Relaxed surfaces of Pr3Ni4As4 (Immm)

Miller indices refer to the conventional cell with roughly a = 4.1 Å, b = 4.1 Å, c = 24.1 Å. A slab's termination, or an adsorbate's site, needn't be the most stable one. Unless it was free, the lattice is the bulk crystal's, which may come from another functional.

A (017) slab (12 As, 12 Ni and 9 Pr atoms), relaxed in RPBE with the first 11 atoms held:
33
Lattice="4.158 0 0 2.079 19.0218 0 0 0 22.2528" pbc="T T F"
Ni 2.079 18.313 10.454
Ni 4.158 12.723 10.64
As 4.158 1.729 10.789
As 2.079 7.132 10.827
Pr 2.079 15.177 10.956
Pr 4.158 9.599 11.126
Pr 2.079 4.022 11.297
As 2.079 12.067 11.425
As 4.158 17.47 11.464
Ni 4.158 6.476 11.613
Ni 2.079 0.886 11.799
As 2.079 4.053 8.141
As 2.079 8.837 8.094
As 2.079 17.675 8.126
Ni 4.158 9.618 8.235
Ni 2.079 15.319 8.19
Pr 2.079 11.949 8.402
Pr 2.079 0.891 8.644
Pr 4.158 6.392 8.564
As 4.158 14.234 8.636
Ni 4.158 3.315 8.978
Ni 4.158 16.76 9.021
Ni 4.158 2.439 13.232
Ni 4.157 15.883 13.274
As 4.158 4.965 13.617
Pr 2.079 18.308 13.609
Pr 4.158 12.807 13.689
Pr 2.079 7.249 13.851
Ni 4.158 9.581 14.017
As 2.079 1.524 14.127
Ni 2.079 3.88 14.062
As 2.079 15.146 14.111
As 2.079 10.362 14.159

A (017) slab (12 As, 12 Ni and 9 Pr atoms), relaxed in RPBE with the first 17 atoms held:
33
Lattice="4.158 0 0 2.079 19.0218 0 0 0 22.2528" pbc="T T F"
As 2.079 8.837 6.844
As 2.079 4.053 6.891
Ni 2.079 15.319 6.94
As 2.079 17.675 6.876
Ni 4.158 9.618 6.985
Pr 2.079 11.949 7.152
Pr 4.158 6.392 7.314
Pr 2.079 0.891 7.394
As 4.158 14.234 7.386
Ni 4.158 3.315 7.728
Ni 4.158 16.76 7.771
Ni 2.079 18.313 9.204
Ni 4.158 12.723 9.39
As 4.158 1.729 9.539
As 2.079 7.132 9.577
Pr 2.079 15.177 9.706
Pr 4.158 9.599 9.876
Pr 2.079 4.059 10.037
As 2.079 11.963 10.189
As 4.158 17.51 10.177
Ni 2.079 0.901 10.524
Ni 4.158 6.475 10.528
Ni 4.158 2.425 11.977
Ni 4.158 15.886 11.989
Pr 2.079 18.287 12.347
As 4.158 4.933 12.438
Pr 4.158 12.794 12.435
Pr 2.079 7.226 12.638
Ni 2.079 3.845 12.823
Ni 4.158 9.563 12.781
As 2.079 15.136 12.836
As 2.079 1.494 12.864
As 2.079 10.345 12.944

A (017) slab with C added as an adsorbate (24 As, 1 C, 24 Ni and 18 Pr atoms), relaxed in RPBE with the first 34 atoms held:
67
Lattice="8.3159 0 0 2.079 19.0218 0 0 0 22.2528" pbc="T T F"
As 2.079 8.837 6.844
As 6.237 8.837 6.844
As 2.079 4.053 6.891
As 6.237 4.053 6.891
Ni 2.079 15.319 6.94
Ni 6.237 15.319 6.94
As 2.079 17.675 6.876
As 6.237 17.675 6.876
Ni 4.158 9.618 6.985
Ni 8.316 9.618 6.985
Pr 2.079 11.949 7.152
Pr 6.237 11.949 7.152
Pr 4.158 6.392 7.314
Pr 8.316 6.392 7.314
Pr 2.079 0.891 7.394
Pr 6.237 0.891 7.394
As 4.158 14.234 7.386
As 8.316 14.234 7.386
Ni 4.158 3.315 7.728
Ni 8.316 3.315 7.728
Ni 4.158 16.76 7.771
Ni 8.316 16.76 7.771
Ni 2.079 18.313 9.204
Ni 6.237 18.313 9.204
Ni 4.158 12.723 9.39
Ni 8.316 12.723 9.39
As 4.158 1.729 9.539
As 8.316 1.729 9.539
As 2.079 7.132 9.577
As 6.237 7.132 9.577
Pr 2.079 15.177 9.706
Pr 6.237 15.177 9.706
Pr 4.158 9.599 9.876
Pr 8.316 9.599 9.876
Pr 2.079 4.054 10.026
Pr 6.237 4.051 10.03
As 2.079 11.949 10.219
As 6.237 11.959 10.169
As 4.158 17.516 10.176
As 8.316 17.512 10.175
Ni 2.081 0.913 10.539
Ni 6.235 0.905 10.536
Ni 4.16 6.452 10.519
Ni 8.314 6.452 10.518
Ni 4.157 2.4 11.975
Ni 8.317 2.402 11.971
Ni 4.163 15.898 11.99
Ni 8.311 15.898 11.992
As 4.177 4.897 12.426
As 8.297 4.899 12.426
Pr 2.079 18.29 12.351
Pr 6.237 18.279 12.353
Pr 4.136 12.79 12.453
Pr 8.337 12.791 12.452
Pr 2.079 7.069 12.631
Pr 6.237 7.253 12.606
Ni 2.078 3.812 12.806
Ni 6.238 3.819 12.822
C 2.079 9.608 12.762
Ni 3.931 9.656 12.833
Ni 8.543 9.656 12.832
As 6.237 15.141 12.838
As 2.08 15.176 12.815
As 2.081 1.471 12.885
As 6.235 1.477 12.876
As 6.237 10.339 12.874
As 2.079 10.975 14.141

A (017) slab with C added as an adsorbate (24 As, 1 C, 24 Ni and 18 Pr atoms), relaxed in RPBE with the first 34 atoms held:
67
Lattice="8.3159 0 0 2.079 19.0218 0 0 0 22.2528" pbc="T T F"
As 2.079 8.837 6.844
As 6.237 8.837 6.844
As 2.079 4.053 6.891
As 6.237 4.053 6.891
Ni 2.079 15.319 6.94
Ni 6.237 15.319 6.94
As 2.079 17.675 6.876
As 6.237 17.675 6.876
Ni 4.158 9.618 6.985
Ni 8.316 9.618 6.985
Pr 2.079 11.949 7.152
Pr 6.237 11.949 7.152
Pr 4.158 6.392 7.314
Pr 8.316 6.392 7.314
Pr 2.079 0.891 7.394
Pr 6.237 0.891 7.394
As 4.158 14.234 7.386
As 8.316 14.234 7.386
Ni 4.158 3.315 7.728
Ni 8.316 3.315 7.728
Ni 4.158 16.76 7.771
Ni 8.316 16.76 7.771
Ni 2.079 18.313 9.204
Ni 6.237 18.313 9.204
Ni 4.158 12.723 9.39
Ni 8.316 12.723 9.39
As 4.158 1.729 9.539
As 8.316 1.729 9.539
As 2.079 7.132 9.577
As 6.237 7.132 9.577
Pr 2.079 15.177 9.706
Pr 6.237 15.177 9.706
Pr 4.158 9.599 9.876
Pr 8.316 9.599 9.876
Pr 2.087 4.048 10.039
Pr 6.233 4.057 10.036
As 8.309 17.537 10.138
As 2.087 11.99 10.215
As 6.254 11.963 10.18
As 4.145 17.463 10.194
Ni 2.077 0.861 10.504
Ni 6.235 0.9 10.517
Ni 4.16 6.488 10.539
Ni 8.318 6.469 10.519
Ni 4.16 2.443 11.987
Ni 8.318 2.439 11.976
Ni 8.403 15.868 11.977
Ni 3.882 15.777 12.134
C 1.899 15.567 12.349
Pr 2.073 18.345 12.334
Pr 6.238 18.296 12.341
As 4.164 4.929 12.442
As 8.322 4.935 12.436
Pr 4.306 12.634 12.447
Pr 8.363 12.816 12.462
Pr 2.087 7.214 12.635
Pr 6.258 7.217 12.645
As 2.093 1.506 12.844
Ni 2.079 3.853 12.828
Ni 6.248 3.854 12.829
Ni 4.221 9.521 12.775
Ni 8.379 9.557 12.797
As 6.233 15.156 12.804
As 6.223 1.503 12.859
As 2.142 10.325 12.916
As 6.304 10.306 13.043
As 2.566 14.783 13.93

A (017) slab with C added as an adsorbate (24 As, 1 C, 24 Ni and 18 Pr atoms), relaxed in RPBE with the first 34 atoms held:
67
Lattice="8.3159 0 0 2.079 19.0218 0 0 0 22.2528" pbc="T T F"
As 2.079 8.837 6.844
As 6.237 8.837 6.844
As 2.079 4.053 6.891
As 6.237 4.053 6.891
Ni 2.079 15.319 6.94
Ni 6.237 15.319 6.94
As 2.079 17.675 6.876
As 6.237 17.675 6.876
Ni 4.158 9.618 6.985
Ni 8.316 9.618 6.985
Pr 2.079 11.949 7.152
Pr 6.237 11.949 7.152
Pr 4.158 6.392 7.314
Pr 8.316 6.392 7.314
Pr 2.079 0.891 7.394
Pr 6.237 0.891 7.394
As 4.158 14.234 7.386
As 8.316 14.234 7.386
Ni 4.158 3.315 7.728
Ni 8.316 3.315 7.728
Ni 4.158 16.76 7.771
Ni 8.316 16.76 7.771
Ni 2.079 18.313 9.204
Ni 6.237 18.313 9.204
Ni 4.158 12.723 9.39
Ni 8.316 12.723 9.39
As 4.158 1.729 9.539
As 8.316 1.729 9.539
As 2.079 7.132 9.577
As 6.237 7.132 9.577
Pr 2.079 15.177 9.706
Pr 6.237 15.177 9.706
Pr 4.158 9.599 9.876
Pr 8.316 9.599 9.876
Pr 2.097 4.068 10.036
Pr 6.219 4.069 10.035
As 2.081 11.953 10.191
As 6.234 11.952 10.19
As 4.158 17.511 10.171
As 8.316 17.511 10.176
Ni 2.08 0.899 10.526
Ni 6.236 0.902 10.526
Ni 8.316 6.461 10.503
Ni 4.158 6.604 10.707
Ni 4.157 2.383 11.973
Ni 8.316 2.414 11.962
C 4.158 7.932 12.007
Ni 4.158 15.902 11.985
Ni 8.315 15.909 11.996
Pr 2.078 18.278 12.344
Pr 6.237 18.275 12.342
As 4.158 4.814 12.416
As 8.316 4.878 12.403
Pr 8.316 12.863 12.435
Pr 4.158 12.824 12.467
Ni 2.078 3.818 12.841
Ni 6.237 3.818 12.84
Pr 1.957 7.206 12.772
Pr 6.359 7.206 12.772
Ni 4.158 9.536 12.795
As 2.083 15.156 12.838
As 6.232 15.156 12.839
As 2.067 1.478 12.868
As 6.249 1.479 12.868
Ni 8.315 9.661 12.897
As 2.078 10.478 13.048
As 6.237 10.48 13.044

A (017) slab (24 As, 24 Ni and 18 Pr atoms), relaxed in RPBE with the first 34 atoms held:
66
Lattice="8.3159 0 0 2.079 19.0218 0 0 0 22.2528" pbc="T T F"
As 2.079 8.837 6.844
As 6.237 8.837 6.844
As 2.079 4.053 6.891
As 6.237 4.053 6.891
Ni 2.079 15.319 6.94
Ni 6.237 15.319 6.94
As 2.079 17.675 6.876
As 6.237 17.675 6.876
Ni 4.158 9.618 6.985
Ni 8.316 9.618 6.985
Pr 2.079 11.949 7.152
Pr 6.237 11.949 7.152
Pr 4.158 6.392 7.314
Pr 8.316 6.392 7.314
Pr 2.079 0.891 7.394
Pr 6.237 0.891 7.394
As 4.158 14.234 7.386
As 8.316 14.234 7.386
Ni 4.158 3.315 7.728
Ni 8.316 3.315 7.728
Ni 4.158 16.76 7.771
Ni 8.316 16.76 7.771
Ni 2.079 18.313 9.204
Ni 6.237 18.313 9.204
Ni 4.158 12.723 9.39
Ni 8.316 12.723 9.39
As 4.158 1.729 9.539
As 8.316 1.729 9.539
As 2.079 7.132 9.577
As 6.237 7.132 9.577
Pr 2.079 15.177 9.706
Pr 6.237 15.177 9.706
Pr 4.158 9.599 9.876
Pr 8.316 9.599 9.876
Pr 2.079 4.059 10.037
Pr 6.237 4.059 10.036
As 2.079 11.959 10.184
As 6.237 11.96 10.187
As 4.158 17.508 10.176
As 8.316 17.508 10.176
Ni 2.079 0.897 10.523
Ni 6.237 0.898 10.523
Ni 4.158 6.476 10.527
Ni 8.316 6.475 10.527
Ni 4.158 2.429 11.979
Ni 8.315 2.429 11.979
Ni 4.157 15.884 11.988
Ni 8.316 15.884 11.988
Pr 2.079 18.288 12.345
Pr 6.237 18.287 12.345
As 4.157 4.932 12.436
As 8.317 4.932 12.437
Pr 4.157 12.791 12.435
Pr 8.317 12.791 12.435
Pr 2.079 7.228 12.636
Pr 6.237 7.225 12.637
Ni 2.079 3.846 12.824
Ni 6.237 3.846 12.823
Ni 4.157 9.561 12.783
Ni 8.316 9.561 12.783
As 2.079 15.135 12.837
As 6.237 15.133 12.832
As 2.079 1.495 12.861
As 6.237 1.495 12.862
As 2.079 10.348 12.948
As 6.237 10.344 12.954

A (017) slab with O added as an adsorbate (24 As, 24 Ni, 1 O and 18 Pr atoms), relaxed in RPBE with the first 34 atoms held:
67
Lattice="8.3159 0 0 2.079 19.0218 0 0 0 22.2528" pbc="T T F"
As 2.079 8.837 6.844
As 6.237 8.837 6.844
As 2.079 4.053 6.891
As 6.237 4.053 6.891
Ni 2.079 15.319 6.94
Ni 6.237 15.319 6.94
As 2.079 17.675 6.876
As 6.237 17.675 6.876
Ni 4.158 9.618 6.985
Ni 8.316 9.618 6.985
Pr 2.079 11.949 7.152
Pr 6.237 11.949 7.152
Pr 4.158 6.392 7.314
Pr 8.316 6.392 7.314
Pr 2.079 0.891 7.394
Pr 6.237 0.891 7.394
As 4.158 14.234 7.386
As 8.316 14.234 7.386
Ni 4.158 3.315 7.728
Ni 8.316 3.315 7.728
Ni 4.158 16.76 7.771
Ni 8.316 16.76 7.771
Ni 2.079 18.313 9.204
Ni 6.237 18.313 9.204
Ni 4.158 12.723 9.39
Ni 8.316 12.723 9.39
As 4.158 1.729 9.539
As 8.316 1.729 9.539
As 2.079 7.132 9.577
As 6.237 7.132 9.577
Pr 2.079 15.177 9.706
Pr 6.237 15.177 9.706
Pr 4.158 9.599 9.876
Pr 8.316 9.599 9.876
Pr 2.054 4.056 10.017
Pr 6.262 4.056 10.016
As 2.077 11.99 10.194
As 6.239 11.99 10.194
As 4.159 17.522 10.166
As 8.315 17.521 10.172
Ni 4.158 6.423 10.433
Ni 2.083 0.908 10.53
Ni 6.233 0.912 10.53
Ni 8.316 6.448 10.47
Ni 4.158 2.403 11.941
Ni 8.315 2.457 11.983
Ni 4.157 15.931 11.983
Ni 8.316 15.93 11.989
As 4.158 4.833 12.247
Pr 2.079 18.317 12.338
Pr 6.237 18.309 12.348
As 8.316 4.959 12.373
Pr 8.317 12.896 12.434
Pr 4.158 12.862 12.454
Ni 8.316 9.659 12.648
As 2.072 10.536 12.658
As 6.244 10.536 12.657
Ni 2.074 3.863 12.824
Ni 6.241 3.862 12.823
Pr 2.229 7.291 12.763
Pr 6.088 7.291 12.763
Ni 4.158 9.649 12.824
As 2.082 15.195 12.842
As 6.234 15.194 12.842
As 2.073 1.513 12.863
As 6.243 1.511 12.865
O 4.159 7.921 13.726

A (001) slab (4 As, 4 Ni and 3 Pr atoms), relaxed in r2SCAN with the first 5 atoms held:
11
Lattice="4.1318 0 0 0 4.1 0 0 0 26.2141" pbc="T T F"
Pr 0 2.05 11.434
As 2.066 0 12.495
Ni 0 0 13.769
Ni 2.066 2.05 13.783
As 0 2.05 15.056
Pr 0 0 8.137
As 2.066 2.05 8.95
Ni 2.066 0 10.152
Pr 2.066 0 16.185
Ni 0 2.05 17.425
As 0 0 18.345

A (017) slab (16 As, 16 Ni and 12 Pr atoms), relaxed in r2SCAN:
44
Lattice="4.1 0 0 2.05 18.7862 0 0 0 24.8014" pbc="T T F"
As 2.05 8.824 8.117
Ni 2.05 15.262 8.118
As 2.05 17.582 8.108
As 2.05 4.13 8.2
Ni 4.1 9.564 8.273
Pr 2.05 11.887 8.282
As 4.1 14.182 8.478
Pr 2.05 1.01 8.606
Pr 4.1 6.407 8.597
Ni 4.1 16.646 8.906
Ni 4.1 3.362 8.99
Ni 4.1 12.662 10.348
Ni 2.05 18.198 10.389
As 4.1 1.778 10.759
Pr 2.05 15.056 10.823
As 2.05 7.154 10.891
Pr 4.1 9.556 11.144
Pr 2.05 4.072 11.275
As 2.05 12.027 11.252
As 4.1 17.377 11.322
Ni 2.05 0.983 11.746
Ni 4.1 6.46 11.691
Ni 4.1 2.495 13.055
Ni 4.1 15.805 13.11
As 4.1 4.888 13.48
As 2.05 10.237 13.549
Pr 2.05 18.192 13.527
Pr 4.1 12.708 13.657
As 2.05 15.11 13.911
As 2.05 1.7 14.042
Pr 2.05 7.209 13.978
Ni 2.05 4.066 14.412
Ni 4.1 9.603 14.453
Ni 2.05 0.116 15.812
Ni 4.1 5.619 15.895
Pr 4.1 2.468 16.195
Pr 4.1 15.857 16.204
As 4.1 8.082 16.323
Pr 2.05 10.377 16.52
Ni 4.1 12.7 16.528
As 2.05 18.134 16.601
As 2.05 4.683 16.693
Ni 2.05 7.002 16.683
As 2.05 13.44 16.684

A (013) slab (12 As, 12 Ni and 9 Pr atoms), relaxed in r2SCAN:
33
Lattice="4.1 0 0 2.05 13.4982 0 0 0 26.8865" pbc="T T F"
Pr 4.1 10.229 8.107
As 4.1 13.3 8.588
Ni 2.05 12.239 8.977
Ni 2.05 8.233 9.218
As 4.1 7.066 9.318
Pr 4.1 1.776 9.774
As 2.05 10.277 10.277
As 2.05 4.007 10.534
Ni 4.1 4.978 10.506
Ni 4.1 9.084 10.698
Pr 4.1 12.236 11.483
Pr 2.05 6.918 11.727
As 2.05 1.785 12.253
Ni 4.1 0.79 12.619
Ni 2.05 10.1 12.648
As 4.1 8.858 13.102
Pr 4.1 3.794 13.443
As 2.05 12.229 13.785
Ni 4.1 10.987 14.239
Ni 4.1 6.799 14.267
As 2.05 5.804 14.634
Pr 2.05 0.671 15.159
Pr 2.05 8.851 15.403
Ni 2.05 12.002 16.189
Ni 4.1 2.611 16.38
As 2.05 3.582 16.353
As 4.1 10.809 16.609
Pr 4.1 5.812 17.112
As 4.1 0.522 17.569
Ni 4.1 12.854 17.669
Ni 4.1 8.848 17.909
As 2.05 7.787 18.298
Pr 2.05 10.858 18.78

A (015) slab (16 As, 16 Ni and 12 Pr atoms), relaxed in r2SCAN with the first 18 atoms held:
44
Lattice="4.1 0 0 2.05 15.8269 0 0 0 28.1882" pbc="T T F"
Pr 2.05 8.018 11.783
As 2.05 11.122 11.836
Ni 4.1 10.367 12.487
Pr 4.1 13.483 12.529
Ni 2.05 0.773 12.571
As 4.1 0.018 13.221
Pr 4.1 3.122 13.274
Ni 4.1 6.249 13.307
As 4.1 8.563 14.041
As 2.05 5.274 14.147
Ni 2.05 7.587 14.881
Pr 2.05 10.715 14.914
As 2.05 13.819 14.967
Ni 4.1 13.064 15.617
Pr 2.05 0.353 15.659
Ni 2.05 3.469 15.702
As 4.1 2.715 16.352
Pr 4.1 5.818 16.405
As 4.1 2.983 7.915
Pr 2.05 5.38 8.7
As 2.05 8.537 8.737
Ni 2.05 2.495 8.841
Ni 4.1 7.662 9.387
Pr 4.1 10.729 9.45
As 2.05 13.163 9.533
Ni 4.1 13.911 9.74
Pr 4.1 0.42 10.023
Ni 4.1 3.576 10.226
As 4.1 5.865 10.925
As 2.05 2.586 11.115
Ni 2.05 4.901 11.744
Ni 4.1 8.935 16.445
As 4.1 11.25 17.073
As 2.05 7.972 17.263
Ni 2.05 10.261 17.962
Pr 2.05 13.417 18.166
Ni 4.1 15.752 18.449
As 4.1 0.674 18.655
Pr 2.05 3.107 18.738
Ni 2.05 6.174 18.802
Ni 4.1 11.342 19.347
As 4.1 5.299 19.451
Pr 4.1 8.456 19.488
As 2.05 10.853 20.273
